Relaxed structures from a DFT study of atomic H adsorbed on Si0.5Ge0.5(100)-(2×1), with one H on each dimer atom

They can include metastable forms and reference structures, such as a clean host or a free molecule. Learned potentials proposed many of the starting structures, and made any amorphous part.

A slab (Ge28H25Si28, net moment 1 μB), relaxed in r2SCAN+rVV10 with the first 32 atoms held:
81
Lattice="11.0667 0 0 0 11.0667 0 0 0 28" pbc="T T F"
H 3.598 0.842 5.015
H 9.121 0.841 5.006
H 4.704 1.916 5.021
H 10.257 1.954 5.036
H 0.807 3.582 5.037
H 6.372 3.599 5.017
H 1.93 4.685 5.029
H 7.483 4.721 5.046
H 9.133 6.326 5.044
H 3.584 6.371 5
H 4.724 7.489 5.036
H 10.237 7.505 5.044
H 0.831 9.102 5.049
H 6.342 9.119 5.042
H 1.928 10.234 5.017
H 7.467 10.225 5.018
Ge 2.767 0 5.959
Ge 8.3 0 5.959
Si 0 2.767 5.959
Ge 5.533 2.767 5.959
Ge 2.767 5.533 5.959
Si 8.3 5.533 5.959
Si 0 8.3 5.959
Si 5.533 8.3 5.959
Si 1.383 1.383 7.343
Ge 6.917 1.383 7.343
Si 4.15 4.15 7.343
Ge 9.683 4.15 7.343
Si 1.383 6.917 7.343
Si 6.917 6.917 7.343
Ge 4.15 9.683 7.343
Ge 9.683 9.683 7.343
Si 2.743 2.8 8.674
Si 0.035 5.517 8.705
Ge 5.529 5.538 8.722
Ge 2.753 8.279 8.74
Si 8.267 8.284 8.688
Si 5.544 11.063 8.714
Ge 11.063 0.047 8.759
Ge 8.334 2.739 8.788
Ge 4.144 1.409 10.027
Ge 9.642 6.875 10.03
Si 1.372 4.127 10.097
Si 6.934 4.166 10.056
Si 1.395 9.705 10.052
Ge 6.904 9.662 10.125
Si 9.716 1.398 10.233
Ge 4.157 6.923 10.224
Ge 5.575 2.817 11.426
Si 8.237 5.508 11.419
Ge 11.051 8.324 11.36
Si 2.769 11.063 11.355
Si 0.065 2.771 11.551
Ge 2.705 5.481 11.588
Si 5.543 8.336 11.61
Ge 8.335 11.025 11.602
Si 1.46 1.292 12.818
Si 6.956 6.881 12.85
Si 4.079 9.778 12.83
Ge 6.844 1.391 12.934
Ge 9.667 4.216 12.856
Ge 1.284 6.983 12.918
Si 9.78 9.607 12.907
Ge 4.194 4.105 12.953
Si 4.986 0.453 14.114
Ge 3.255 2.184 14.147
Si 10.525 6.054 14.134
Ge 8.796 7.788 14.12
Ge 2.262 8.876 14.111
Si 0.508 10.595 14.063
Si 5.524 5.627 14.233
Ge 8.332 2.758 14.273
H 4.598 6.582 14.911
H 9.299 1.824 15.048
H 6.286 4.905 15.291
H 5.335 0.037 15.504
H 10.867 5.666 15.534
H 0.174 10.994 15.461
H 2.825 2.514 15.585
H 8.386 8.162 15.553
H 2.658 8.54 15.558

A slab (Ge28H25Si28, net moment 1 μB), relaxed in r2SCAN+rVV10 with the first 32 atoms held:
81
Lattice="11.0667 0 0 0 11.0667 0 0 0 28" pbc="T T F"
H 3.598 0.842 5.015
H 9.121 0.841 5.006
H 4.704 1.916 5.021
H 10.257 1.954 5.036
H 0.807 3.582 5.037
H 6.372 3.599 5.017
H 1.93 4.685 5.029
H 7.483 4.721 5.046
H 9.133 6.326 5.044
H 3.584 6.371 5
H 4.724 7.489 5.036
H 10.237 7.505 5.044
H 0.831 9.102 5.049
H 6.342 9.119 5.042
H 1.928 10.234 5.017
H 7.467 10.225 5.018
Ge 2.767 0 5.959
Ge 8.3 0 5.959
Si 0 2.767 5.959
Ge 5.533 2.767 5.959
Ge 2.767 5.533 5.959
Si 8.3 5.533 5.959
Si 0 8.3 5.959
Si 5.533 8.3 5.959
Si 1.383 1.383 7.343
Ge 6.917 1.383 7.343
Si 4.15 4.15 7.343
Ge 9.683 4.15 7.343
Si 1.383 6.917 7.343
Si 6.917 6.917 7.343
Ge 4.15 9.683 7.343
Ge 9.683 9.683 7.343
Si 2.723 2.808 8.675
Si 0.051 5.511 8.702
Ge 5.54 5.518 8.721
Ge 2.745 8.298 8.742
Si 8.259 8.302 8.688
Si 5.553 11.043 8.716
Ge 0.014 0.04 8.761
Ge 8.313 2.748 8.785
Ge 4.117 1.381 9.981
Ge 9.665 6.897 9.984
Si 1.367 4.128 10.136
Si 6.909 4.14 10.098
Si 1.418 9.726 10.098
Si 9.709 1.397 10.188
Ge 4.166 6.925 10.18
Ge 6.91 9.664 10.172
Si 2.807 0.029 11.416
Ge 5.501 2.731 11.421
Si 8.276 5.538 11.356
Ge 11.056 8.325 11.36
Si 0.003 2.759 11.546
Ge 8.367 0 11.61
Ge 2.736 5.521 11.584
Si 5.53 8.281 11.616
Si 1.412 1.311 12.82
Ge 9.63 4.234 12.845
Si 6.99 6.836 12.839
Si 4.112 9.745 12.848
Ge 6.866 1.41 12.939
Ge 4.213 4.114 12.948
Ge 1.291 6.987 12.92
Si 9.782 9.607 12.904
Si 6.071 5.078 14.116
Si 10.531 6.045 14.122
Ge 8.804 7.777 14.111
Ge 2.268 8.874 14.124
Si 0.506 10.588 14.071
Ge 2.722 2.705 14.242
Ge 7.782 3.32 14.161
Si 5.537 10.985 14.238
H 6.463 10.024 14.908
H 1.765 3.606 15.065
H 4.784 0.64 15.301
H 5.73 5.49 15.509
H 10.866 5.652 15.521
H 8.386 8.14 15.543
H 0.159 10.993 15.466
H 8.193 2.989 15.605
H 2.65 8.528 15.572
